Relaxed point defects in Bi2InNbO7 (Imma)

Each is one defect in a periodic cell, named by the atoms that it adds and removes. Nearby atoms may have rearranged, and its site needn't be the most stable one. Unless it was free, the lattice is the bulk crystal's, which may come from another functional.

Nb in place of one In atom (Bi16In7Nb9O56, charge +2), loosely relaxed in r2SCAN:
88
Lattice="7.4786 7.5782 0 7.4786 -7.5782 0 0 0 -10.6818" pbc="T T T"
Nb 3.748 3.717 -10.568
Nb 11.197 3.735 -10.625
Bi 7.386 -3.566 -10.448
Bi 7.417 3.941 -10.423
O 11.126 1.905 -10.092
O 3.773 1.914 -9.806
O 5.276 -3.43 -9.489
O 9.734 -3.38 -9.487
O 7.517 -5.826 -9.391
O 5.324 4.043 -9.397
O 9.751 4.154 -9.445
O 2.379 -0.211 -9.254
O 5.225 -0.21 -9.329
O 9.889 -0.21 -9.281
O 12.75 -0.164 -9.345
O 7.45 1.794 -9.277
O 7.469 -1.981 -8.962
O 7.482 5.645 -9.029
Bi 5.506 1.635 -8.116
Bi 9.4 1.605 -8.103
In 5.58 -1.868 -8.024
In 9.345 -1.862 -8.011
In 13.101 -1.865 -8.035
Bi 1.876 1.588 -8.007
Bi 13.159 1.579 -7.985
In 9.334 5.692 -8.007
O 11.229 -1.952 -7.064
O 3.723 -1.949 -7.028
O 1.378 -0.203 -6.752
O 8.751 -0.137 -6.822
O 11.252 1.762 -6.768
O 5.943 -0.196 -6.674
O 13.512 -0.197 -6.723
O 5.939 -3.409 -6.556
O 3.725 1.793 -6.642
O 8.921 4.099 -6.62
O 8.966 -3.342 -6.508
O 5.955 4.16 -6.549
O 7.48 -5.635 -6.126
O 7.509 1.911 -5.675
Bi 3.81 -3.635 -5.61
Bi 11.326 -3.577 -5.593
Nb 7.475 -3.843 -5.43
Nb 7.499 3.787 -5.381
Nb 7.425 -0.051 -5.341
Nb 0.036 -0.035 -5.267
Bi 3.854 0.132 -5.133
Bi 11.372 0.176 -5.148
O 7.54 5.744 -4.657
O 7.51 -1.872 -4.573
O 13.421 0.412 -4.169
O 5.888 0.326 -4.107
O 5.989 -3.97 -3.995
O 3.722 -2.058 -4.017
O 11.161 -1.963 -3.985
O 8.965 0.18 -4.022
O 1.401 0.536 -4.043
O 5.923 3.636 -3.957
O 8.751 -4.175 -3.868
O 8.788 3.611 -3.851
O 11.197 1.828 -3.699
O 3.658 1.749 -3.523
Bi 9.242 -1.719 -2.848
In 5.586 -5.629 -2.698
Nb 9.358 -5.568 -2.669
Bi 5.6 -2.218 -2.705
In 5.64 1.925 -2.678
In 9.353 1.882 -2.707
Bi 5.549 5.33 -2.599
Bi 9.354 5.352 -2.65
O 7.562 -5.829 -1.846
O 7.522 1.752 -1.717
O 9.922 3.564 -1.478
O 9.989 -4.244 -1.409
O 5.259 -3.965 -1.376
O 9.825 0.141 -1.433
O 7.462 5.517 -1.379
O 7.454 -1.934 -1.341
O 2.349 0.532 -1.287
O 5.244 3.561 -1.331
O 5.271 0.422 -1.168
O 12.769 0.431 -1.213
O 3.683 -1.845 -0.687
O 11.361 -1.91 -0.561
Bi 14.819 0.132 -0.235
Bi 7.304 0.153 -0.214
Nb 3.699 -0.053 -0.059
Nb 11.22 -0.072 -0.087

Bi in place of one O atom (Bi17In8Nb8O55, charge +1), loosely relaxed in r2SCAN:
88
Lattice="7.4786 7.5782 0 7.4786 -7.5782 0 0 0 -10.6818" pbc="T T T"
Nb 3.613 0.089 -10.656
Nb 11.342 0.086 -10.654
Bi 7.442 -0.063 -10.437
Bi 7.483 3.745 -10.338
O 11.331 1.954 -9.975
O 3.627 1.948 -9.947
O 5.301 3.982 -9.451
O 5.244 -0.129 -9.38
O 9.756 -0.133 -9.358
O 9.684 3.995 -9.44
O 5.068 -3.303 -9.29
O 2.322 -0.48 -9.327
O 12.678 -0.462 -9.33
O 9.929 -3.314 -9.248
Bi 7.477 -7.493 -9.144
O 7.484 -1.702 -8.94
O 7.479 1.673 -8.882
O 7.483 5.411 -8.759
Bi 5.612 -5.138 -8.189
Bi 9.328 -5.14 -8.167
Bi 9.531 1.736 -8.047
Bi 5.431 1.753 -8.043
In 5.652 -1.73 -7.905
In 9.311 -1.728 -7.901
In 5.46 5.481 -7.927
In 9.499 5.482 -7.916
O 3.823 -1.871 -6.882
O 11.145 -1.863 -6.881
O 6.077 -3.558 -6.821
O 8.903 -3.554 -6.801
O 5.995 0.065 -6.681
O 8.958 0.064 -6.677
O 3.439 1.832 -6.716
O 11.501 1.814 -6.694
O 5.994 3.839 -6.622
O 8.967 3.84 -6.613
O 1.453 -0.567 -6.505
O 13.518 -0.57 -6.508
O 7.487 -5.716 -6.022
Bi 3.428 -0.06 -5.377
Bi 11.537 -0.061 -5.375
Nb 7.475 3.873 -5.355
Nb 7.482 -7.546 -5.294
Nb 7.47 -3.845 -5.332
O 7.472 -1.903 -5.271
Nb 7.473 0.02 -5.302
Bi 3.714 3.727 -5.256
Bi 11.214 3.71 -5.257
O 7.477 1.952 -5.19
O 7.484 5.66 -4.449
O 5.919 -3.945 -4.154
O 9.026 -3.934 -4.148
O 1.503 0.389 -4.032
O 13.464 0.391 -4.033
O 3.648 -1.959 -3.923
O 11.282 -1.97 -3.907
O 6.028 0.003 -3.89
O 8.906 -0.002 -3.877
O 5.943 3.63 -3.945
O 9.017 3.625 -3.947
O 3.842 1.941 -3.802
O 11.108 1.932 -3.795
In 9.521 -5.502 -2.773
In 12.91 2.065 -2.77
In 5.702 1.824 -2.731
In 9.248 1.823 -2.725
Bi 5.616 5.301 -2.658
Bi 9.324 5.308 -2.671
Bi 5.483 -1.631 -2.52
Bi 9.461 -1.628 -2.511
O 7.478 -5.363 -2.015
O 7.474 1.9 -1.631
O 4.989 3.471 -1.481
O 9.956 3.477 -1.48
Bi 7.48 -7.529 -1.383
O 7.465 -1.8 -1.378
O 5.087 0.231 -1.36
O 9.904 0.235 -1.374
O 12.716 0.54 -1.265
O 2.266 0.558 -1.27
O 5.314 -4.056 -1.208
O 9.637 -4.058 -1.188
O 7.464 5.229 -1.18
O 3.674 -1.846 -0.671
O 11.283 -1.852 -0.643
Bi 7.457 -3.912 -0.318
Nb 3.722 -3.704 -0.045
Nb 11.225 -3.716 -0.037

Bi in place of one O atom (Bi17In8Nb8O55, charge +3), relaxed in r2SCAN:
88
Lattice="7.4786 7.5782 0 7.4786 -7.5782 0 0 0 -10.6818" pbc="T T T"
Nb 3.786 3.759 -10.66
Nb 3.694 -3.736 -10.639
Nb 11.174 -0.042 -10.627
Nb 3.798 0.06 -10.619
O 11.611 1.895 -10.353
O 3.757 1.906 -9.736
O 7.204 1.913 -9.617
O 7.487 -5.669 -9.422
O 9.602 0.121 -9.352
O 9.595 3.645 -9.364
O 9.587 -3.667 -9.327
O 5.116 -3.58 -9.281
O 12.578 -0.234 -9.286
O 2.105 -0.09 -9.311
O 7.484 -1.846 -9.162
O 5.095 -0.188 -9.152
O 5.072 3.998 -9.168
O 7.492 5.633 -9.159
Bi 12.903 1.904 -8.475
In 9.328 -1.872 -8.171
Bi 5.448 1.941 -8.181
In 9.334 5.662 -8.18
Bi 1.898 1.907 -8.096
In 5.676 -1.944 -8.041
Bi 9.016 1.903 -8.036
In 5.685 5.725 -8.035
O 10.99 1.919 -7.255
O 3.714 -2.061 -7.194
O 11.199 -1.735 -7.194
O 9.114 -3.54 -6.662
O 1.641 -0.246 -6.663
O 3.727 1.902 -6.683
O 6.25 -3.613 -6.609
O 6.094 -0.459 -6.579
O 8.863 -0.443 -6.605
O 13.724 -0.201 -6.611
O 6.096 4.189 -6.613
O 8.859 4.211 -6.622
Bi 10.845 -0.207 -5.705
O 7.537 1.89 -5.721
Bi 10.84 3.979 -5.706
Nb 7.756 -3.582 -5.362
Nb 0.27 -0.217 -5.375
Bi 5.658 -5.69 -5.283
Nb 7.343 0.016 -5.271
Nb 7.34 3.765 -5.269
Bi 3.755 0.108 -5.191
Bi 3.744 3.655 -5.165
O 7.532 -1.898 -4.459
O 7.505 5.676 -4.472
O 3.73 -2.009 -4.225
O 11.19 -1.781 -4.227
O 9.17 -4.127 -4.083
O 1.702 0.28 -4.079
O 5.951 0.22 -3.95
O 9.005 0.167 -3.984
O 5.944 3.549 -3.961
O 9.002 3.63 -3.998
O 6.329 -4.13 -3.812
O 13.801 0.328 -3.812
O 3.801 1.88 -3.671
O 11.402 1.903 -3.499
Bi 5.702 -2.195 -2.851
Bi 13.166 -1.591 -2.838
Bi 9.399 -1.615 -2.705
In 9.463 1.905 -2.739
Bi 9.386 5.455 -2.735
In 1.846 1.866 -2.65
In 5.646 1.888 -2.617
In 13.052 1.896 -2.245
O 7.56 1.905 -1.724
O 7.5 -1.889 -1.582
O 7.497 5.722 -1.588
O 7.497 -5.698 -1.508
O 5.052 -3.784 -1.393
O 12.524 0.005 -1.398
O 9.673 0.194 -1.334
O 9.68 3.635 -1.345
O 9.757 -4.193 -1.199
O 2.283 0.321 -1.212
O 5.195 0.324 -1.198
O 5.2 3.474 -1.214
O 10.993 -1.93 -0.257
Bi 7.499 0.042 -0.153
Bi 7.517 3.746 -0.178
O 3.53 -1.852 -0.125
Bi 7.761 -3.781 -0.035
Bi 0.282 -0.013 -0.033

Bi in place of one O atom (Bi17In8Nb8O55, charge +5), loosely relaxed in r2SCAN:
88
Lattice="7.4786 7.5782 0 7.4786 -7.5782 0 0 0 -10.6818" pbc="T T T"
Nb 3.613 -0.003 -10.578
Nb 11.345 -0.003 -10.581
Bi 7.481 3.969 -10.448
O 3.654 1.922 -9.951
O 11.303 1.923 -9.955
O 5.384 3.941 -9.496
O 9.575 3.944 -9.49
O 5.264 -0.141 -9.401
O 9.695 -0.141 -9.402
O 7.482 1.968 -9.356
O 2.317 -0.501 -9.26
O 12.639 -0.501 -9.262
O 4.779 -3.293 -9.152
O 7.477 -2.022 -9.168
O 10.179 -3.298 -9.149
O 7.476 5.461 -8.667
Bi 5.522 -5.043 -8.211
Bi 9.439 -5.049 -8.201
Bi 5.488 1.803 -8.183
Bi 9.468 1.804 -8.186
Bi 7.469 7.503 -8.162
In 5.705 -1.732 -7.987
In 9.252 -1.735 -7.99
In 5.311 5.338 -7.937
In 9.642 5.343 -7.93
O 3.881 -1.813 -6.858
O 11.075 -1.804 -6.866
O 3.499 1.975 -6.92
O 11.468 1.973 -6.925
O 6.102 -3.55 -6.81
O 8.864 -3.55 -6.803
O 8.869 0.026 -6.754
O 6.022 0.029 -6.723
O 1.356 -0.63 -6.551
O 6.015 3.778 -6.645
O 8.941 3.773 -6.644
O 13.576 -0.622 -6.545
O 7.485 -5.816 -5.883
Bi 3.649 -0.111 -5.468
Bi 11.414 -0.11 -5.487
Nb 7.477 -3.863 -5.309
Nb 7.481 -0.033 -5.335
Nb 7.476 3.789 -5.348
Bi 3.722 3.671 -5.184
Bi 11.226 3.661 -5.181
O 7.469 -1.929 -5.075
O 7.469 1.915 -5.075
Nb 0.024 0.001 -5.039
O 7.482 5.604 -4.379
O 5.92 -4.038 -4.138
O 9.034 -4.026 -4.132
O 3.669 -1.846 -4.013
O 11.299 -1.83 -4.019
O 5.928 0.014 -3.975
O 13.401 0.167 -3.966
O 5.865 3.668 -3.976
O 9.091 3.662 -3.976
O 8.969 0.016 -3.945
O 1.573 0.168 -3.949
O 3.785 1.938 -3.778
O 11.169 1.924 -3.775
In 5.668 1.837 -2.789
In 9.288 1.836 -2.784
In 2.002 1.981 -2.722
In 12.958 1.972 -2.726
Bi 5.652 5.488 -2.75
Bi 9.309 5.485 -2.749
Bi 5.442 -1.601 -2.589
Bi 9.519 -1.599 -2.594
O 7.479 -5.672 -2.04
O 7.476 1.797 -1.701
O 7.484 -1.891 -1.437
O 5.114 0.228 -1.37
O 9.842 0.227 -1.369
O 5.125 3.473 -1.446
O 9.824 3.476 -1.441
O 7.483 5.979 -1.296
O 2.206 0.475 -1.2
O 12.753 0.47 -1.204
O 5.354 -4.066 -1.14
O 9.6 -4.064 -1.135
O 3.683 -1.882 -0.674
O 11.274 -1.883 -0.671
Bi 7.481 -7.209 -0.593
Bi 7.479 -3.569 -0.202
Bi 7.482 0.192 -0.122
Nb 3.798 3.806 -0.145
Nb 11.159 3.807 -0.146

Bi in place of one O atom (Bi17In8Nb8O55, charge -1), loosely relaxed in r2SCAN:
88
Lattice="7.4786 7.5782 0 7.4786 -7.5782 0 0 0 -10.6818" pbc="T T T"
Bi 14.677 -0.205 -10.645
O 3.854 1.774 -10.372
Bi 7.471 -0.169 -10.281
O 11.28 1.751 -10.121
O 12.73 -0.689 -9.62
O 2.572 -0.647 -9.48
O 5.362 -0.29 -9.511
O 4.81 -3.112 -9.385
O 9.889 -0.495 -9.437
O 5.286 3.837 -9.43
O 10.033 -3.495 -9.26
O 9.661 3.753 -9.343
O 7.552 5.647 -9.117
O 7.37 2.027 -8.997
O 7.51 -1.756 -8.808
Bi 7.106 -4.646 -8.557
Bi 2.163 1.427 -8.27
Bi 12.413 1.038 -8.063
Bi 5.41 2.022 -8.119
In 5.736 5.411 -8.037
In 9.378 5.588 -8.02
In 9.439 -1.932 -7.937
In 5.542 -1.764 -7.939
Bi 9.261 2.186 -7.835
O 11.374 -1.984 -7.01
O 13.785 -0.369 -6.955
O 3.688 -1.936 -6.883
O 1.567 -0.126 -6.835
O 8.701 3.996 -6.837
O 6.037 -0.053 -6.715
O 11.273 2.458 -6.702
O 5.898 3.707 -6.676
O 3.355 2.165 -6.584
O 9.02 -0.364 -6.537
O 9.02 -3.298 -6.366
O 6.07 -3.054 -6.299
O 7.444 -5.602 -5.729
O 7.754 1.872 -5.723
Bi 11.156 -3.587 -5.482
Nb 7.421 -7.511 -5.441
Nb 7.452 -0.006 -5.439
Bi 4.121 -3.53 -5.323
Bi 3.541 0.178 -5.29
Bi 10.979 0.206 -5.152
Nb 7.486 3.808 -5.214
Nb 7.568 -3.748 -5.106
O 7.512 5.694 -5.035
O 7.583 -1.793 -4.403
O 1.553 0.183 -4.202
O 13.425 0.173 -4.194
O 11.107 -1.602 -3.952
O 9.048 0.268 -3.978
O 6.01 3.627 -3.979
O 8.952 3.678 -3.971
O 6.05 -4.074 -3.864
O 3.766 -1.541 -3.856
O 6.146 0.284 -3.95
O 8.949 -3.979 -3.769
O 3.78 1.793 -3.709
O 11.171 1.852 -3.669
In 13.047 1.724 -2.77
In 1.925 1.752 -2.751
Bi 5.705 -1.552 -2.715
Bi 9.233 -1.646 -2.74
In 5.623 1.939 -2.673
In 9.283 1.998 -2.692
Bi 12.962 -2.02 -2.572
Bi 2.012 -1.914 -2.554
O 7.481 -5.991 -1.851
O 7.471 2.017 -1.658
O 5.274 0.197 -1.47
O 9.803 0.301 -1.459
O 2.323 0.11 -1.438
O 12.767 0.067 -1.374
O 5.245 3.633 -1.384
O 9.656 3.637 -1.3
O 7.392 5.675 -1.333
O 5.178 -4.435 -1.195
O 9.705 -4.383 -1.197
O 7.445 -1.602 -1.188
O 3.836 -2.01 -1.023
O 11.111 -1.992 -0.934
Bi 7.42 -4.06 -0.797
Nb 3.812 -0.112 -0.172
Nb 11.105 -0.08 -0.154
Nb 11.135 -3.822 -0.063
Bi 7.498 3.655 -0.066
Nb 11.237 3.737 -0.026

Bi in place of one Nb atom (Bi17In8Nb7O56, charge -2), relaxed in r2SCAN:
88
Lattice="7.4786 7.5782 0 7.4786 -7.5782 0 0 0 -10.6818" pbc="T T T"
Nb 3.731 0.03 -10.564
Nb 11.225 0.028 -10.581
Bi 7.472 -3.625 -10.474
Bi 7.49 -0.029 -10.27
O 3.751 1.872 -9.992
O 11.211 1.873 -10.006
O 7.48 -5.732 -9.63
O 5.417 -3.495 -9.437
O 9.55 -3.485 -9.448
O 5.308 -0.32 -9.417
O 9.642 -0.307 -9.416
O 2.385 -0.356 -9.26
O 12.546 -0.366 -9.25
O 7.486 2.32 -9.312
O 4.892 4.044 -9.128
O 10.083 4.055 -9.124
O 7.481 -1.878 -8.94
O 7.471 5.547 -8.917
Bi 1.809 1.73 -8.064
Bi 13.144 1.713 -8.073
Bi 5.491 2.252 -8.069
Bi 9.473 2.259 -8.076
In 5.5 -1.886 -7.987
In 9.46 -1.875 -7.991
In 5.701 5.664 -7.878
In 9.247 5.669 -7.886
O 3.656 -1.843 -6.92
O 11.292 -1.838 -6.904
O 7.476 -5.453 -6.775
O 3.658 1.96 -6.785
O 11.31 1.98 -6.776
O 1.634 -0.038 -6.699
O 13.318 -0.04 -6.699
O 8.894 3.836 -6.698
O 5.932 -3.37 -6.582
O 9.068 -3.406 -6.616
O 6.035 -0.334 -6.588
O 8.916 -0.324 -6.596
O 5.939 3.832 -6.64
Nb 7.524 -3.729 -5.461
Bi 3.694 -0.138 -5.45
O 7.457 1.897 -5.519
Bi 11.248 -0.121 -5.436
Nb 7.474 0.02 -5.381
O 7.468 5.769 -5.403
Bi 4.057 -3.911 -5.257
Bi 11.04 -3.899 -5.289
Bi 7.472 -7.231 -5.201
Nb 7.478 3.928 -5.242
O 7.513 -1.999 -4.545
O 6.067 -4.608 -4.362
O 8.855 -4.619 -4.33
O 4.013 -1.939 -4.001
O 10.945 -1.943 -4.017
O 1.924 -0.187 -3.935
O 13.023 -0.175 -3.931
O 8.905 0.2 -3.867
O 5.992 3.828 -3.895
O 8.874 3.812 -3.861
O 6.091 0.187 -3.84
O 3.833 2.002 -3.727
O 11.134 2.021 -3.69
In 1.988 1.693 -2.736
In 12.991 1.712 -2.729
In 5.636 1.985 -2.685
In 9.321 1.978 -2.675
Bi 2.099 -1.913 -2.603
Bi 12.848 -1.911 -2.606
Bi 5.654 -1.5 -2.569
Bi 9.281 -1.509 -2.612
O 7.486 -6.076 -1.996
O 7.472 5.834 -1.924
O 7.477 2.013 -1.651
O 5.163 -4.279 -1.353
O 9.837 -4.305 -1.367
O 5.016 0.299 -1.442
O 9.912 0.28 -1.434
O 2.201 0.173 -1.202
O 12.752 0.196 -1.197
O 7.481 -1.562 -1.106
O 5.273 3.49 -1.117
O 9.701 3.487 -1.12
O 3.865 -1.915 -0.609
O 11.103 -1.917 -0.604
Bi 7.483 -7.51 -0.375
Bi 7.472 3.772 -0.24
Nb 3.878 -3.777 -0.053
Nb 11.082 -3.775 -0.049

Bi in place of one Nb atom (Bi17In8Nb7O56, charge -1, atomic moments summing to 0.9 μB), loosely relaxed in r2SCAN:
88
Lattice="7.4786 7.5782 0 7.4786 -7.5782 0 0 0 -10.6818" pbc="T T T"
Nb 11.224 0.033 -10.587
Bi 7.484 -3.627 -10.471
Nb 3.723 0.033 -10.544
Bi 7.48 -0.036 -10.288
O 3.769 1.879 -9.971
O 11.206 1.88 -10.01
O 7.474 -5.718 -9.591
O 9.568 -3.474 -9.462
O 5.416 -3.507 -9.435
O 5.32 -0.319 -9.403
O 9.636 -0.309 -9.438
O 12.553 -0.353 -9.267
O 7.512 2.283 -9.309
O 2.431 -0.369 -9.202
O 4.933 4.048 -9.155
O 10.061 4.057 -9.13
O 7.482 -1.89 -8.955
O 7.477 5.565 -8.907
Bi 13.175 1.752 -8.065
Bi 5.489 2.231 -8.101
Bi 9.476 2.251 -8.102
In 5.5 -1.898 -7.983
In 9.456 -1.87 -7.997
Bi 1.84 1.73 -8.033
In 5.702 5.682 -7.886
In 9.245 5.655 -7.861
O 3.653 -1.973 -6.852
O 11.294 -1.83 -6.905
O 7.497 -5.472 -6.757
O 3.693 1.916 -6.759
O 1.671 -0.048 -6.67
O 13.3 -0.016 -6.699
O 11.308 2.125 -6.733
O 8.807 3.798 -6.729
O 5.959 -3.388 -6.58
O 9.103 -3.434 -6.643
O 6.013 -0.348 -6.585
O 8.89 -0.31 -6.619
O 5.857 3.824 -6.625
O 7.392 1.889 -5.482
Nb 7.621 -3.739 -5.448
Bi 3.686 -0.117 -5.416
Bi 11.232 -0.107 -5.439
Nb 7.455 0.004 -5.384
O 7.43 5.759 -5.436
Bi 4.173 -3.859 -5.286
Bi 3.77 3.705 -5.322
Bi 7.461 -7.247 -5.199
Nb 7.468 3.913 -5.248
O 7.554 -1.997 -4.558
O 6.057 -4.593 -4.383
O 8.778 -4.642 -4.264
O 3.987 -2.056 -4.035
O 10.96 -1.911 -4.049
O 1.938 -0.201 -3.91
O 12.991 -0.128 -3.931
O 8.923 0.217 -3.894
O 5.895 3.833 -3.945
O 6.081 0.145 -3.825
O 3.831 1.943 -3.778
O 8.783 3.832 -3.823
O 11.115 2.118 -3.743
In 1.998 1.673 -2.718
In 12.991 1.747 -2.739
In 5.629 1.972 -2.695
In 9.312 1.987 -2.686
Bi 2.075 -1.934 -2.57
Bi 12.835 -1.882 -2.598
Bi 9.286 -1.497 -2.641
Bi 5.641 -1.51 -2.507
O 7.485 -6.068 -1.98
O 7.465 5.823 -1.896
O 7.469 2.006 -1.654
O 9.936 0.294 -1.468
O 5.148 -4.258 -1.365
O 9.876 -4.325 -1.376
O 5.016 0.304 -1.424
O 7.459 -1.566 -1.156
O 2.189 0.169 -1.161
O 12.749 0.214 -1.213
O 5.281 3.501 -1.148
O 9.692 3.5 -1.129
O 3.868 -1.909 -0.596
O 11.115 -1.909 -0.63
Bi 7.455 -7.498 -0.363
Bi 7.456 3.765 -0.239
Nb 11.098 -3.764 -0.056
Nb 3.87 -3.776 -0.048

Bi in place of one In atom (Bi17In7Nb8O56, charge +2), loosely relaxed in r2SCAN:
88
Lattice="7.4786 7.5782 0 7.4786 -7.5782 0 0 0 -10.6818" pbc="T T T"
Nb 11.206 -3.783 -10.569
Bi 0.211 -0.11 -10.604
Bi 7.277 3.792 -10.609
Nb 11.199 3.782 -10.621
Bi 7.35 -3.62 -10.406
O 3.673 1.924 -10.223
O 11.307 1.905 -10.207
O 5.305 -3.413 -9.475
O 5.288 4.109 -9.453
O 9.856 -3.346 -9.353
O 12.5 -0.321 -9.356
O 2.156 -0.138 -9.36
O 9.656 -0.056 -9.369
O 7.441 1.723 -9.254
O 9.921 4.149 -9.301
O 7.437 -5.92 -9.155
O 4.992 -0.243 -9.207
O 7.511 5.727 -9.056
O 7.491 -1.918 -8.992
Bi 12.941 1.58 -8.197
In 5.618 -1.922 -7.964
In 1.924 -1.843 -8.004
In 9.401 -1.732 -8.016
In 5.651 5.67 -8.006
Bi 1.823 1.663 -7.921
Bi 9.287 1.702 -7.943
Bi 5.684 1.63 -7.842
O 11.276 -1.89 -6.98
O 3.779 -1.856 -6.896
O 13.67 -0.108 -6.913
O 6.195 -0.251 -6.776
O 1.612 -0.184 -6.654
O 9.064 -0.105 -6.652
O 5.937 -3.613 -6.643
O 8.87 -3.254 -6.622
O 3.761 1.691 -6.62
O 11.219 1.743 -6.643
O 5.896 4.015 -6.648
O 8.857 4.203 -6.643
O 7.47 1.922 -6.151
O 7.741 -5.644 -6.057
Bi 3.913 3.95 -5.564
Nb 7.523 -3.822 -5.471
Bi 3.963 -3.772 -5.421
Nb 7.523 3.751 -5.412
Bi 3.53 -0.058 -5.286
Nb 14.85 -0.004 -5.349
Nb 7.452 -0.04 -5.239
Bi 11.024 0.157 -5.133
O 7.279 5.73 -4.863
O 7.41 -1.873 -4.689
O 13.567 0.574 -4.15
O 5.914 -3.933 -4.057
O 1.494 0.268 -4.084
O 9.017 0.356 -4.097
O 6.143 0.535 -4.051
O 5.869 3.611 -4.04
O 8.746 -4.058 -3.865
O 3.782 -2.107 -3.874
O 11.24 -2.087 -3.917
O 8.678 3.596 -3.872
O 11.164 1.951 -3.72
O 3.669 1.793 -3.543
Bi 5.668 5.43 -2.762
In 5.562 -5.566 -2.665
Bi 5.699 -2.138 -2.711
Bi 1.816 1.826 -2.658
In 9.299 1.917 -2.659
Bi 9.417 -2.189 -2.575
In 5.599 1.982 -2.619
Bi 9.46 5.442 -2.51
O 7.478 -5.728 -1.72
O 9.907 -4.081 -1.469
O 12.52 0.339 -1.476
O 7.467 1.931 -1.549
O 5.306 -3.869 -1.378
O 9.882 3.547 -1.419
O 7.56 -2.078 -1.258
O 2.18 0.244 -1.294
O 5.189 0.329 -1.311
O 9.607 0.268 -1.304
O 5.346 3.71 -1.342
O 7.539 5.532 -1.289
O 11.086 -1.91 -0.786
O 3.613 -1.859 -0.709
Nb 11.23 -0.039 -0.184
Bi 7.663 0.101 -0.122
Nb 3.85 -0.019 -0.044

Bi in place of one In atom (Bi17In7Nb8O56, charge +1, atomic moments summing to 0.9 μB), loosely relaxed in r2SCAN:
88
Lattice="7.4786 7.5782 0 7.4786 -7.5782 0 0 0 -10.6818" pbc="T T T"
Nb 11.195 -3.787 -10.578
Bi 0.214 -0.059 -10.604
Bi 7.26 3.824 -10.629
Nb 11.18 3.787 -10.64
Bi 7.315 -3.652 -10.436
O 3.76 1.918 -10.182
O 11.414 1.904 -10.246
O 5.306 4.135 -9.481
O 5.314 -3.466 -9.447
O 9.651 -0.02 -9.359
O 9.873 -3.397 -9.318
O 12.509 -0.322 -9.344
O 2.155 -0.111 -9.339
O 7.44 1.806 -9.289
O 9.931 4.063 -9.258
O 4.997 -0.303 -9.24
O 7.426 -5.836 -9.122
O 7.496 -1.914 -9
O 7.526 5.69 -9.036
Bi 12.92 1.633 -8.199
In 5.636 -1.952 -7.962
In 1.946 -1.859 -8.023
In 9.411 -1.735 -8.043
In 5.667 5.681 -7.992
Bi 1.831 1.677 -7.879
Bi 5.63 1.65 -7.908
Bi 9.251 1.755 -7.924
O 11.285 -1.87 -6.966
O 3.796 -1.923 -6.913
O 13.701 -0.055 -6.903
O 6.172 -0.212 -6.823
O 5.941 -3.726 -6.656
O 8.855 -3.262 -6.667
O 1.631 -0.185 -6.676
O 5.853 3.935 -6.707
O 9.087 -0.11 -6.648
O 3.763 1.74 -6.637
O 11.178 1.79 -6.634
O 8.831 4.218 -6.64
O 7.484 1.926 -6.18
O 7.917 -5.656 -5.871
Nb 7.553 -3.802 -5.454
Bi 3.925 3.916 -5.542
Bi 3.99 -3.798 -5.396
Nb 7.498 3.753 -5.413
Bi 3.559 -0.081 -5.264
Nb 7.435 -0.007 -5.288
Nb 14.905 -0.034 -5.348
Bi 10.984 0.111 -5.182
O 7.094 5.695 -4.946
O 7.266 -1.843 -4.825
O 1.585 -0.128 -4.083
O 9.022 0.314 -4.102
O 13.75 0.608 -4.059
O 5.825 3.591 -4.075
O 5.926 -3.962 -4.043
O 6.182 0.557 -4.047
O 8.726 -3.835 -3.853
O 3.821 -2.047 -3.869
O 11.261 -2.027 -3.923
O 8.644 3.596 -3.882
O 11.172 1.933 -3.706
O 3.663 1.751 -3.641
Bi 5.754 -2.123 -2.763
Bi 5.704 5.465 -2.808
Bi 9.197 -5.769 -2.722
In 9.277 1.911 -2.679
In 5.537 -5.583 -2.613
In 5.549 1.981 -2.631
Bi 9.478 -2.153 -2.507
Bi 9.5 5.522 -2.474
O 7.43 1.911 -1.579
O 7.378 -5.689 -1.505
O 9.949 -4.093 -1.475
O 12.494 0.231 -1.53
O 5.304 -3.804 -1.381
O 5.132 0.283 -1.368
O 9.88 3.497 -1.393
O 5.339 3.745 -1.371
O 7.573 -2.037 -1.268
O 2.14 0.216 -1.251
O 9.602 0.304 -1.278
O 7.542 5.616 -1.319
O 11.032 -1.897 -0.679
O 3.56 -1.873 -0.625
Nb 11.243 -0.022 -0.154
Bi 7.67 0.112 -0.115
Nb 3.833 -0.007 -0.039
